Relaxed structures from a DFT study of an adlayer of CH3C on Ru(10-15)

They can include metastable forms and reference structures, such as a clean host or a free molecule. Learned potentials proposed many of the starting structures, and made any amorphous part.

A slab (C2H3Ru80), relaxed in rev-vdW-DF2 with the first 40 atoms held:
85
Lattice="12.5651 0 0 -1.1695 10.7792 0 0 0 25" pbc="T T F"
Ru 6.883 0.747 6
Ru 6.591 3.442 6
Ru 6.299 6.136 6
Ru 6.006 8.831 6
Ru 0.308 0.034 6.134
Ru 0.016 2.728 6.134
Ru -0.276 5.423 6.134
Ru -0.569 8.118 6.134
Ru 4.544 1.856 6.803
Ru 4.252 4.551 6.803
Ru 3.96 7.246 6.803
Ru 3.667 9.941 6.803
Ru 10.535 1.143 6.937
Ru 10.242 3.838 6.937
Ru 9.95 6.533 6.937
Ru 9.657 9.227 6.937
Ru 2.498 0.271 7.607
Ru 2.205 2.966 7.607
Ru 1.913 5.661 7.607
Ru 1.621 8.355 7.607
Ru 8.196 2.252 7.741
Ru 7.903 4.947 7.741
Ru 7.611 7.642 7.741
Ru 7.318 10.337 7.741
Ru 0.159 1.381 8.411
Ru -0.134 4.075 8.411
Ru -0.426 6.77 8.411
Ru -0.718 9.465 8.411
Ru 6.149 0.667 8.544
Ru 5.857 3.362 8.544
Ru 5.564 6.057 8.544
Ru 5.272 8.752 8.544
Ru 10.385 2.49 9.214
Ru 10.092 5.185 9.214
Ru 9.8 7.88 9.214
Ru 9.508 10.574 9.214
Ru 3.81 1.777 9.348
Ru 3.518 4.471 9.348
Ru 3.225 7.166 9.348
Ru 2.933 9.861 9.348
Ru 8.349 0.908 10.01
Ru 8.046 3.6 9.986
Ru 7.764 6.295 10.011
Ru 7.474 8.989 10.008
Ru 1.77 0.184 10.111
Ru 1.471 2.889 10.125
Ru 1.179 5.577 10.125
Ru 0.892 8.283 10.111
Ru 6.004 2.012 10.795
Ru 5.705 4.71 10.796
Ru 5.418 7.409 10.795
Ru 5.133 10.1 10.791
Ru 11.978 1.303 10.921
Ru 11.673 3.993 10.948
Ru 11.393 6.687 10.921
Ru 11.085 9.382 10.936
Ru 3.923 0.427 11.649
Ru 3.627 3.122 11.645
Ru 3.336 5.813 11.645
Ru 3.046 8.508 11.649
Ru 9.621 2.413 11.742
Ru 9.329 5.097 11.744
Ru 9.047 7.792 11.742
Ru 8.755 10.499 11.741
Ru 1.605 1.494 12.314
Ru 1.012 6.968 12.314
Ru 0.697 9.616 12.323
Ru 1.354 4.235 12.395
Ru 7.548 0.819 12.47
Ru 7.26 3.516 12.467
Ru 6.96 6.211 12.47
Ru 6.677 8.904 12.469
Ru 11.841 2.566 13.148
Ru 11.533 5.424 13.147
Ru 11.304 8.013 13.08
Ru 11.007 10.769 13.079
Ru 5.325 1.942 13.231
Ru 5.017 4.634 13.229
Ru 4.741 7.332 13.232
Ru 4.441 10.025 13.225
C 0.206 4.113 14.048
C 0.656 4.161 15.484
H 1.338 3.325 15.71
H 1.187 5.104 15.697
H -0.206 4.093 16.171

A slab (C2H3Ru80), relaxed in rev-vdW-DF2 with the first 40 atoms held:
85
Lattice="12.5651 0 0 -1.1695 10.7792 0 0 0 25" pbc="T T F"
Ru 6.883 0.747 6
Ru 6.591 3.442 6
Ru 6.299 6.136 6
Ru 6.006 8.831 6
Ru 0.308 0.034 6.134
Ru 0.016 2.728 6.134
Ru -0.276 5.423 6.134
Ru -0.569 8.118 6.134
Ru 4.544 1.856 6.803
Ru 4.252 4.551 6.803
Ru 3.96 7.246 6.803
Ru 3.667 9.941 6.803
Ru 10.535 1.143 6.937
Ru 10.242 3.838 6.937
Ru 9.95 6.533 6.937
Ru 9.657 9.227 6.937
Ru 2.498 0.271 7.607
Ru 2.205 2.966 7.607
Ru 1.913 5.661 7.607
Ru 1.621 8.355 7.607
Ru 8.196 2.252 7.741
Ru 7.903 4.947 7.741
Ru 7.611 7.642 7.741
Ru 7.318 10.337 7.741
Ru 0.159 1.381 8.411
Ru -0.134 4.075 8.411
Ru -0.426 6.77 8.411
Ru -0.718 9.465 8.411
Ru 6.149 0.667 8.544
Ru 5.857 3.362 8.544
Ru 5.564 6.057 8.544
Ru 5.272 8.752 8.544
Ru 10.385 2.49 9.214
Ru 10.092 5.185 9.214
Ru 9.8 7.88 9.214
Ru 9.508 10.574 9.214
Ru 3.81 1.777 9.348
Ru 3.518 4.471 9.348
Ru 3.225 7.166 9.348
Ru 2.933 9.861 9.348
Ru 8.347 0.905 10.011
Ru 8.059 3.601 10.01
Ru 7.762 6.297 10.01
Ru 7.463 8.99 10.004
Ru 1.771 0.194 10.12
Ru 1.472 2.89 10.11
Ru 1.181 5.576 10.111
Ru 0.892 8.274 10.12
Ru 6.001 2.017 10.797
Ru 5.709 4.71 10.798
Ru 5.417 7.401 10.797
Ru 5.122 10.102 10.799
Ru 11.974 1.294 10.94
Ru 11.669 3.993 10.947
Ru 11.387 6.695 10.94
Ru 11.111 9.385 10.912
Ru 3.923 0.423 11.649
Ru 3.634 3.122 11.642
Ru 3.335 5.811 11.645
Ru 3.041 8.514 11.646
Ru 9.628 2.403 11.743
Ru 9.334 5.108 11.743
Ru 9.044 7.811 11.787
Ru 8.756 10.481 11.784
Ru 1.614 1.561 12.318
Ru 1.274 4.227 12.33
Ru 1.033 6.903 12.319
Ru 0.702 9.619 12.329
Ru 7.534 0.828 12.474
Ru 7.26 3.516 12.47
Ru 6.949 6.2 12.476
Ru 6.638 8.9 12.483
Ru 11.911 2.629 13.082
Ru 11.611 5.377 13.081
Ru 11.267 8.054 13.087
Ru 10.978 10.719 13.088
Ru 5.316 1.941 13.231
Ru 5.023 4.635 13.232
Ru 4.714 7.323 13.228
Ru 4.422 10.028 13.232
C 9.497 9.21 13.398
H 7.751 9.031 14.71
C 8.857 9.143 14.775
H 9.225 8.277 15.354
H 9.044 10.062 15.357

A slab (C2H3Ru80), relaxed in rev-vdW-DF2 with the first 40 atoms held:
85
Lattice="12.5651 0 0 -1.1695 10.7792 0 0 0 25" pbc="T T F"
Ru 6.883 0.747 6
Ru 6.591 3.442 6
Ru 6.299 6.136 6
Ru 6.006 8.831 6
Ru 0.308 0.034 6.134
Ru 0.016 2.728 6.134
Ru -0.276 5.423 6.134
Ru -0.569 8.118 6.134
Ru 4.544 1.856 6.803
Ru 4.252 4.551 6.803
Ru 3.96 7.246 6.803
Ru 3.667 9.941 6.803
Ru 10.535 1.143 6.937
Ru 10.242 3.838 6.937
Ru 9.95 6.533 6.937
Ru 9.657 9.227 6.937
Ru 2.498 0.271 7.607
Ru 2.205 2.966 7.607
Ru 1.913 5.661 7.607
Ru 1.621 8.355 7.607
Ru 8.196 2.252 7.741
Ru 7.903 4.947 7.741
Ru 7.611 7.642 7.741
Ru 7.318 10.337 7.741
Ru 0.159 1.381 8.411
Ru -0.134 4.075 8.411
Ru -0.426 6.77 8.411
Ru -0.718 9.465 8.411
Ru 6.149 0.667 8.544
Ru 5.857 3.362 8.544
Ru 5.564 6.057 8.544
Ru 5.272 8.752 8.544
Ru 10.385 2.49 9.214
Ru 10.092 5.185 9.214
Ru 9.8 7.88 9.214
Ru 9.508 10.574 9.214
Ru 3.81 1.777 9.348
Ru 3.518 4.471 9.348
Ru 3.225 7.166 9.348
Ru 2.933 9.861 9.348
Ru 8.352 0.906 10.009
Ru 8.054 3.602 10.01
Ru 7.755 6.295 10.004
Ru 7.47 8.989 10.011
Ru 1.764 0.195 10.11
Ru 1.473 2.881 10.111
Ru 1.184 5.579 10.12
Ru 0.893 8.278 10.12
Ru 6.002 2.016 10.798
Ru 5.71 4.707 10.797
Ru 5.415 7.407 10.799
Ru 5.124 10.101 10.797
Ru 11.961 1.298 10.947
Ru 11.68 4 10.94
Ru 11.403 6.69 10.912
Ru 11.097 9.378 10.94
Ru 3.926 0.427 11.642
Ru 3.628 3.117 11.645
Ru 3.334 5.82 11.646
Ru 3.045 8.507 11.649
Ru 9.626 2.414 11.743
Ru 8.751 10.487 11.743
Ru 9.336 5.117 11.786
Ru 9.049 7.787 11.785
Ru 1.566 1.532 12.33
Ru 1.325 4.208 12.319
Ru 0.994 6.924 12.329
Ru 0.737 9.645 12.318
Ru 7.552 0.821 12.47
Ru 7.241 3.505 12.476
Ru 6.93 6.206 12.483
Ru 6.657 8.912 12.475
Ru 11.904 2.682 13.081
Ru 11.559 5.36 13.088
Ru 11.27 8.025 13.088
Ru 11.033 10.713 13.082
Ru 5.316 1.94 13.231
Ru 5.007 4.628 13.228
Ru 4.715 7.334 13.231
Ru 4.439 10.026 13.231
C 9.789 6.516 13.399
H 8.046 6.312 14.711
C 9.149 6.449 14.775
H 9.314 7.378 15.349
H 9.535 5.598 15.364

A slab (C2H3Ru80), relaxed in rev-vdW-DF2 with the first 40 atoms held:
85
Lattice="12.5651 0 0 -1.1695 10.7792 0 0 0 25" pbc="T T F"
Ru 6.883 0.747 6
Ru 6.591 3.442 6
Ru 6.299 6.136 6
Ru 6.006 8.831 6
Ru 0.308 0.034 6.134
Ru 0.016 2.728 6.134
Ru -0.276 5.423 6.134
Ru -0.569 8.118 6.134
Ru 4.544 1.856 6.803
Ru 4.252 4.551 6.803
Ru 3.96 7.246 6.803
Ru 3.667 9.941 6.803
Ru 10.535 1.143 6.937
Ru 10.242 3.838 6.937
Ru 9.95 6.533 6.937
Ru 9.657 9.227 6.937
Ru 2.498 0.271 7.607
Ru 2.205 2.966 7.607
Ru 1.913 5.661 7.607
Ru 1.621 8.355 7.607
Ru 8.196 2.252 7.741
Ru 7.903 4.947 7.741
Ru 7.611 7.642 7.741
Ru 7.318 10.337 7.741
Ru 0.159 1.381 8.411
Ru -0.134 4.075 8.411
Ru -0.426 6.77 8.411
Ru -0.718 9.465 8.411
Ru 6.149 0.667 8.544
Ru 5.857 3.362 8.544
Ru 5.564 6.057 8.544
Ru 5.272 8.752 8.544
Ru 10.385 2.49 9.214
Ru 10.092 5.185 9.214
Ru 9.8 7.88 9.214
Ru 9.508 10.574 9.214
Ru 3.81 1.777 9.348
Ru 3.518 4.471 9.348
Ru 3.225 7.166 9.348
Ru 2.933 9.861 9.348
Ru 8.349 0.908 10.01
Ru 8.046 3.6 9.986
Ru 7.764 6.294 10.011
Ru 7.474 8.989 10.008
Ru 1.77 0.184 10.111
Ru 1.471 2.888 10.125
Ru 1.179 5.577 10.125
Ru 0.892 8.283 10.111
Ru 6.004 2.012 10.795
Ru 5.705 4.71 10.796
Ru 5.418 7.409 10.795
Ru 5.133 10.1 10.791
Ru 11.978 1.303 10.921
Ru 11.673 3.993 10.948
Ru 11.393 6.688 10.921
Ru 11.085 9.382 10.936
Ru 3.923 0.427 11.649
Ru 3.627 3.122 11.645
Ru 3.335 5.813 11.646
Ru 3.046 8.508 11.649
Ru 9.621 2.413 11.742
Ru 9.329 5.097 11.744
Ru 9.047 7.792 11.742
Ru 8.755 10.499 11.741
Ru 1.605 1.494 12.314
Ru 1.012 6.968 12.314
Ru 0.697 9.616 12.322
Ru 1.354 4.236 12.394
Ru 7.548 0.82 12.47
Ru 7.26 3.516 12.467
Ru 6.96 6.211 12.47
Ru 6.677 8.904 12.469
Ru 11.841 2.565 13.148
Ru 11.531 5.424 13.148
Ru 11.305 8.013 13.08
Ru 11.008 10.768 13.08
Ru 5.325 1.942 13.231
Ru 5.017 4.633 13.229
Ru 4.74 7.332 13.232
Ru 4.441 10.025 13.225
C 0.205 4.111 14.047
C 0.659 4.158 15.481
H 1.452 3.414 15.665
H 1.059 5.154 15.734
H -0.177 3.942 16.168

A slab (C2H3Ru80), relaxed in rev-vdW-DF2 with the first 40 atoms held:
85
Lattice="12.5651 0 0 -1.1695 10.7792 0 0 0 25" pbc="T T F"
Ru 6.883 0.747 6
Ru 6.591 3.442 6
Ru 6.299 6.136 6
Ru 6.006 8.831 6
Ru 0.308 0.034 6.134
Ru 0.016 2.728 6.134
Ru -0.276 5.423 6.134
Ru -0.569 8.118 6.134
Ru 4.544 1.856 6.803
Ru 4.252 4.551 6.803
Ru 3.96 7.246 6.803
Ru 3.667 9.941 6.803
Ru 10.535 1.143 6.937
Ru 10.242 3.838 6.937
Ru 9.95 6.533 6.937
Ru 9.657 9.227 6.937
Ru 2.498 0.271 7.607
Ru 2.205 2.966 7.607
Ru 1.913 5.661 7.607
Ru 1.621 8.355 7.607
Ru 8.196 2.252 7.741
Ru 7.903 4.947 7.741
Ru 7.611 7.642 7.741
Ru 7.318 10.337 7.741
Ru 0.159 1.381 8.411
Ru -0.134 4.075 8.411
Ru -0.426 6.77 8.411
Ru -0.718 9.465 8.411
Ru 6.149 0.667 8.544
Ru 5.857 3.362 8.544
Ru 5.564 6.057 8.544
Ru 5.272 8.752 8.544
Ru 10.385 2.49 9.214
Ru 10.092 5.185 9.214
Ru 9.8 7.88 9.214
Ru 9.508 10.574 9.214
Ru 3.81 1.777 9.348
Ru 3.518 4.471 9.348
Ru 3.225 7.166 9.348
Ru 2.933 9.861 9.348
Ru 8.336 0.904 10.013
Ru 8.056 3.597 9.996
Ru 7.759 6.294 10.008
Ru 7.469 8.995 9.996
Ru 1.772 0.194 10.111
Ru 1.476 2.885 10.11
Ru 1.185 5.581 10.111
Ru 0.891 8.276 10.11
Ru 5.997 2.021 10.808
Ru 5.716 4.703 10.796
Ru 5.421 7.412 10.796
Ru 5.121 10.094 10.809
Ru 11.967 1.302 10.927
Ru 11.675 3.998 10.93
Ru 11.384 6.686 10.929
Ru 11.088 9.378 10.93
Ru 3.619 3.131 11.641
Ru 3.036 8.497 11.64
Ru 3.892 0.424 11.741
Ru 9.621 2.401 11.738
Ru 9.334 5.101 11.742
Ru 3.348 5.818 11.654
Ru 9.037 7.798 11.74
Ru 8.744 10.499 11.735
Ru 1.534 1.546 12.321
Ru 1.283 4.23 12.322
Ru 0.993 6.921 12.323
Ru 0.662 9.597 12.318
Ru 7.563 0.822 12.474
Ru 7.329 3.557 12.462
Ru 6.966 6.21 12.474
Ru 6.75 8.879 12.462
Ru 11.87 2.657 13.077
Ru 11.594 5.351 13.077
Ru 11.291 8.034 13.078
Ru 10.979 10.735 13.075
Ru 5.042 4.611 13.226
Ru 4.745 7.359 13.228
Ru 5.298 2.004 13.256
Ru 4.435 9.96 13.257
C 4.196 0.456 13.85
C 3.355 0.37 15.09
H 2.606 1.181 15.126
H 1.644 10.188 15.146
H 3.99 0.455 15.989

A slab (C8H12Ru80), relaxed in rev-vdW-DF2 with the first 40 atoms held:
100
Lattice="12.5651 0 0 -1.1695 10.7792 0 0 0 25" pbc="T T F"
Ru 6.883 0.747 6
Ru 6.591 3.442 6
Ru 6.299 6.136 6
Ru 6.006 8.831 6
Ru 0.308 0.034 6.134
Ru 0.016 2.728 6.134
Ru -0.276 5.423 6.134
Ru -0.569 8.118 6.134
Ru 4.544 1.856 6.803
Ru 4.252 4.551 6.803
Ru 3.96 7.246 6.803
Ru 3.667 9.941 6.803
Ru 10.535 1.143 6.937
Ru 10.242 3.838 6.937
Ru 9.95 6.533 6.937
Ru 9.657 9.227 6.937
Ru 2.498 0.271 7.607
Ru 2.205 2.966 7.607
Ru 1.913 5.661 7.607
Ru 1.621 8.355 7.607
Ru 8.196 2.252 7.741
Ru 7.903 4.947 7.741
Ru 7.611 7.642 7.741
Ru 7.318 10.337 7.741
Ru 0.159 1.381 8.411
Ru -0.134 4.075 8.411
Ru -0.426 6.77 8.411
Ru -0.718 9.465 8.411
Ru 6.149 0.667 8.544
Ru 5.857 3.362 8.544
Ru 5.564 6.057 8.544
Ru 5.272 8.752 8.544
Ru 10.385 2.49 9.214
Ru 10.092 5.185 9.214
Ru 9.8 7.88 9.214
Ru 9.508 10.574 9.214
Ru 3.81 1.777 9.348
Ru 3.518 4.471 9.348
Ru 3.225 7.166 9.348
Ru 2.933 9.861 9.348
Ru 8.346 0.907 10.005
Ru 8.052 3.6 10.002
Ru 7.761 6.296 10.005
Ru 7.467 8.99 10.001
Ru 1.771 0.178 10.132
Ru 1.478 2.901 10.135
Ru 1.186 5.568 10.132
Ru 0.893 8.29 10.135
Ru 6.01 2.02 10.796
Ru 5.716 4.708 10.795
Ru 5.425 7.41 10.796
Ru 5.132 10.098 10.795
Ru 12.002 1.302 10.918
Ru 11.673 3.993 10.946
Ru 11.417 6.691 10.919
Ru 11.089 9.383 10.946
Ru 3.919 0.433 11.641
Ru 3.625 3.112 11.647
Ru 3.334 5.823 11.641
Ru 3.041 8.502 11.647
Ru 9.643 2.406 11.768
Ru 9.348 5.11 11.771
Ru 9.058 7.795 11.768
Ru 8.764 10.499 11.771
Ru 1.622 1.538 12.313
Ru 1.038 6.928 12.313
Ru 1.421 4.243 12.386
Ru 0.836 9.633 12.386
Ru 7.516 0.817 12.485
Ru 7.225 3.512 12.479
Ru 6.932 6.207 12.485
Ru 6.64 8.901 12.479
Ru 12.139 0.002 13.163
Ru 5.306 1.946 13.236
Ru 11.855 2.601 13.162
Ru 4.997 4.628 13.224
Ru 11.554 5.391 13.163
Ru 4.721 7.335 13.236
Ru 11.27 7.99 13.162
Ru 4.412 10.018 13.224
C 10.357 1.123 13.389
C 9.772 6.513 13.389
C 0.3 4.121 14.046
C -0.284 9.51 14.046
H 8.587 0.93 14.668
H 8.003 6.319 14.668
C 9.693 1.054 14.754
C 9.109 6.443 14.754
H 10.056 0.192 15.343
H 9.857 1.978 15.338
H 9.472 5.582 15.344
H 9.272 7.368 15.338
C 0.738 4.169 15.485
C 0.154 9.555 15.486
H 1.403 3.322 15.721
H 1.284 5.103 15.698
H 0.861 8.738 15.705
H 0.653 10.512 15.713
H -0.129 4.12 16.168
H -0.708 9.451 16.169

A slab (C8H12Ru80), relaxed in rev-vdW-DF2 with the first 40 atoms held:
100
Lattice="12.5651 0 0 -1.1695 10.7792 0 0 0 25" pbc="T T F"
Ru 6.883 0.747 6
Ru 6.591 3.442 6
Ru 6.299 6.136 6
Ru 6.006 8.831 6
Ru 0.308 0.034 6.134
Ru 0.016 2.728 6.134
Ru -0.276 5.423 6.134
Ru -0.569 8.118 6.134
Ru 4.544 1.856 6.803
Ru 4.252 4.551 6.803
Ru 3.96 7.246 6.803
Ru 3.667 9.941 6.803
Ru 10.535 1.143 6.937
Ru 10.242 3.838 6.937
Ru 9.95 6.533 6.937
Ru 9.657 9.227 6.937
Ru 2.498 0.271 7.607
Ru 2.205 2.966 7.607
Ru 1.913 5.661 7.607
Ru 1.621 8.355 7.607
Ru 8.196 2.252 7.741
Ru 7.903 4.947 7.741
Ru 7.611 7.642 7.741
Ru 7.318 10.337 7.741
Ru 0.159 1.381 8.411
Ru -0.134 4.075 8.411
Ru -0.426 6.77 8.411
Ru -0.718 9.465 8.411
Ru 6.149 0.667 8.544
Ru 5.857 3.362 8.544
Ru 5.564 6.057 8.544
Ru 5.272 8.752 8.544
Ru 10.385 2.49 9.214
Ru 10.092 5.185 9.214
Ru 9.8 7.88 9.214
Ru 9.508 10.574 9.214
Ru 3.81 1.777 9.348
Ru 3.518 4.471 9.348
Ru 3.225 7.166 9.348
Ru 2.933 9.861 9.348
Ru 8.346 0.907 10.005
Ru 8.052 3.6 10.002
Ru 7.761 6.296 10.005
Ru 7.467 8.99 10.002
Ru 1.771 0.178 10.132
Ru 1.478 2.901 10.135
Ru 1.186 5.568 10.132
Ru 0.893 8.29 10.135
Ru 6.01 2.02 10.796
Ru 5.716 4.708 10.795
Ru 5.425 7.41 10.796
Ru 5.132 10.098 10.795
Ru 12.002 1.302 10.918
Ru 11.673 3.993 10.946
Ru 11.417 6.691 10.919
Ru 11.089 9.383 10.946
Ru 3.919 0.433 11.641
Ru 3.625 3.112 11.647
Ru 3.334 5.823 11.641
Ru 3.041 8.502 11.647
Ru 9.643 2.406 11.768
Ru 9.348 5.11 11.771
Ru 9.058 7.795 11.768
Ru 8.764 10.499 11.771
Ru 1.622 1.538 12.313
Ru 1.037 6.928 12.313
Ru 1.421 4.243 12.386
Ru 0.836 9.633 12.386
Ru 7.516 0.817 12.485
Ru 7.225 3.512 12.48
Ru 6.932 6.207 12.485
Ru 6.64 8.901 12.479
Ru 12.139 0.001 13.163
Ru 5.306 1.946 13.236
Ru 11.855 2.6 13.162
Ru 4.997 4.628 13.224
Ru 11.555 5.391 13.163
Ru 4.721 7.335 13.236
Ru 11.27 7.99 13.162
Ru 4.412 10.018 13.224
C 10.357 1.123 13.389
C 9.772 6.513 13.389
C 0.301 4.12 14.046
C -0.284 9.51 14.047
H 8.588 0.921 14.667
H 8.003 6.322 14.668
C 9.693 1.054 14.754
C 9.109 6.443 14.754
H 10.061 0.197 15.347
H 9.849 1.981 15.335
H 9.47 5.581 15.343
H 9.274 7.367 15.339
C 0.739 4.166 15.485
C 0.153 9.552 15.486
H 1.442 3.346 15.707
H 1.243 5.121 15.711
H 0.916 8.781 15.685
H 0.586 10.535 15.736
H -0.123 4.068 16.169
H -0.697 9.372 16.168

A slab (C8H12Ru80), relaxed in rev-vdW-DF2 with the first 40 atoms held:
100
Lattice="12.5651 0 0 -1.1695 10.7792 0 0 0 25" pbc="T T F"
Ru 6.883 0.747 6
Ru 6.591 3.442 6
Ru 6.299 6.136 6
Ru 6.006 8.831 6
Ru 0.308 0.034 6.134
Ru 0.016 2.728 6.134
Ru -0.276 5.423 6.134
Ru -0.569 8.118 6.134
Ru 4.544 1.856 6.803
Ru 4.252 4.551 6.803
Ru 3.96 7.246 6.803
Ru 3.667 9.941 6.803
Ru 10.535 1.143 6.937
Ru 10.242 3.838 6.937
Ru 9.95 6.533 6.937
Ru 9.657 9.227 6.937
Ru 2.498 0.271 7.607
Ru 2.205 2.966 7.607
Ru 1.913 5.661 7.607
Ru 1.621 8.355 7.607
Ru 8.196 2.252 7.741
Ru 7.903 4.947 7.741
Ru 7.611 7.642 7.741
Ru 7.318 10.337 7.741
Ru 0.159 1.381 8.411
Ru -0.134 4.075 8.411
Ru -0.426 6.77 8.411
Ru -0.718 9.465 8.411
Ru 6.149 0.667 8.544
Ru 5.857 3.362 8.544
Ru 5.564 6.057 8.544
Ru 5.272 8.752 8.544
Ru 10.385 2.49 9.214
Ru 10.092 5.185 9.214
Ru 9.8 7.88 9.214
Ru 9.508 10.574 9.214
Ru 3.81 1.777 9.348
Ru 3.518 4.471 9.348
Ru 3.225 7.166 9.348
Ru 2.933 9.861 9.348
Ru 8.346 0.907 10.005
Ru 8.052 3.6 10.002
Ru 7.761 6.296 10.005
Ru 7.467 8.99 10.002
Ru 1.771 0.178 10.132
Ru 1.478 2.901 10.135
Ru 1.186 5.568 10.132
Ru 0.893 8.29 10.135
Ru 6.01 2.02 10.796
Ru 5.717 4.708 10.795
Ru 5.425 7.41 10.796
Ru 5.132 10.098 10.795
Ru 12.002 1.302 10.918
Ru 11.673 3.993 10.946
Ru 11.417 6.691 10.919
Ru 11.089 9.383 10.946
Ru 3.919 0.433 11.641
Ru 3.625 3.113 11.647
Ru 3.334 5.823 11.641
Ru 3.041 8.502 11.647
Ru 9.643 2.406 11.768
Ru 9.348 5.11 11.771
Ru 9.058 7.795 11.768
Ru 8.764 10.5 11.771
Ru 1.622 1.538 12.313
Ru 1.037 6.928 12.313
Ru 1.421 4.243 12.386
Ru 0.836 9.633 12.386
Ru 7.516 0.817 12.485
Ru 7.225 3.512 12.479
Ru 6.932 6.207 12.485
Ru 6.64 8.902 12.48
Ru 12.14 0.001 13.163
Ru 5.306 1.946 13.236
Ru 11.855 2.601 13.162
Ru 4.997 4.628 13.224
Ru 11.554 5.391 13.163
Ru 4.721 7.335 13.236
Ru 11.27 7.99 13.162
Ru 4.412 10.018 13.224
C 10.358 1.123 13.389
C 9.772 6.513 13.388
C 0.3 4.122 14.046
C -0.284 9.51 14.046
H 8.589 0.945 14.67
H 8 6.328 14.666
C 9.696 1.054 14.755
C 9.107 6.443 14.753
H 10.049 0.184 15.338
H 9.873 1.972 15.345
H 9.462 5.577 15.339
H 9.276 7.364 15.341
C 0.738 4.171 15.486
C 0.154 9.554 15.486
H 1.402 3.323 15.722
H 1.284 5.105 15.697
H 0.864 8.739 15.704
H 0.651 10.512 15.714
H -0.129 4.123 16.169
H -0.707 9.447 16.169

A slab (C8H12Ru80), relaxed in rev-vdW-DF2 with the first 40 atoms held:
100
Lattice="12.5651 0 0 -1.1695 10.7792 0 0 0 25" pbc="T T F"
Ru 6.883 0.747 6
Ru 6.591 3.442 6
Ru 6.299 6.136 6
Ru 6.006 8.831 6
Ru 0.308 0.034 6.134
Ru 0.016 2.728 6.134
Ru -0.276 5.423 6.134
Ru -0.569 8.118 6.134
Ru 4.544 1.856 6.803
Ru 4.252 4.551 6.803
Ru 3.96 7.246 6.803
Ru 3.667 9.941 6.803
Ru 10.535 1.143 6.937
Ru 10.242 3.838 6.937
Ru 9.95 6.533 6.937
Ru 9.657 9.227 6.937
Ru 2.498 0.271 7.607
Ru 2.205 2.966 7.607
Ru 1.913 5.661 7.607
Ru 1.621 8.355 7.607
Ru 8.196 2.252 7.741
Ru 7.903 4.947 7.741
Ru 7.611 7.642 7.741
Ru 7.318 10.337 7.741
Ru 0.159 1.381 8.411
Ru -0.134 4.075 8.411
Ru -0.426 6.77 8.411
Ru -0.718 9.465 8.411
Ru 6.149 0.667 8.544
Ru 5.857 3.362 8.544
Ru 5.564 6.057 8.544
Ru 5.272 8.752 8.544
Ru 10.385 2.49 9.214
Ru 10.092 5.185 9.214
Ru 9.8 7.88 9.214
Ru 9.508 10.574 9.214
Ru 3.81 1.777 9.348
Ru 3.518 4.471 9.348
Ru 3.225 7.166 9.348
Ru 2.933 9.861 9.348
Ru 8.344 0.905 10.002
Ru 8.054 3.602 10.005
Ru 7.76 6.295 10.002
Ru 7.469 8.991 10.005
Ru 1.77 0.206 10.135
Ru 1.478 2.873 10.132
Ru 1.185 5.595 10.135
Ru 0.894 8.262 10.132
Ru 6.009 2.013 10.795
Ru 5.718 4.715 10.796
Ru 5.424 7.403 10.795
Ru 5.133 10.105 10.796
Ru 11.966 1.298 10.946
Ru 11.709 3.996 10.919
Ru 11.381 6.688 10.946
Ru 11.125 9.386 10.919
Ru 3.918 0.418 11.647
Ru 3.627 3.128 11.641
Ru 3.333 5.807 11.647
Ru 3.042 8.518 11.641
Ru 9.641 2.415 11.771
Ru 9.351 5.1 11.768
Ru 9.056 7.805 11.771
Ru 8.766 10.49 11.768
Ru 1.33 4.233 12.313
Ru 0.745 9.623 12.313
Ru 1.714 1.548 12.386
Ru 1.129 6.938 12.386
Ru 7.517 0.817 12.479
Ru 7.224 3.512 12.485
Ru 6.933 6.207 12.479
Ru 6.639 8.901 12.485
Ru 5.289 1.934 13.224
Ru 11.847 2.696 13.163
Ru 5.013 4.64 13.236
Ru 11.563 5.295 13.162
Ru 4.704 7.323 13.224
Ru 11.262 8.086 13.163
Ru 4.429 10.03 13.236
Ru 10.978 10.685 13.162
C 10.065 3.818 13.389
C 9.48 9.208 13.389
C 0.593 1.426 14.046
C 0.008 6.815 14.046
H 8.296 3.62 14.668
H 7.711 9.012 14.668
C 9.402 3.749 14.754
C 8.817 9.138 14.754
H 9.767 2.89 15.345
H 9.561 4.675 15.336
H 9.181 8.278 15.345
H 8.978 10.063 15.337
C 1.03 1.47 15.486
C 0.447 6.859 15.485
H 1.754 0.667 15.699
H 1.509 2.436 15.72
H 1.179 6.061 15.696
H 0.918 7.827 15.722
H 0.171 1.343 16.168
H -0.41 6.722 16.169
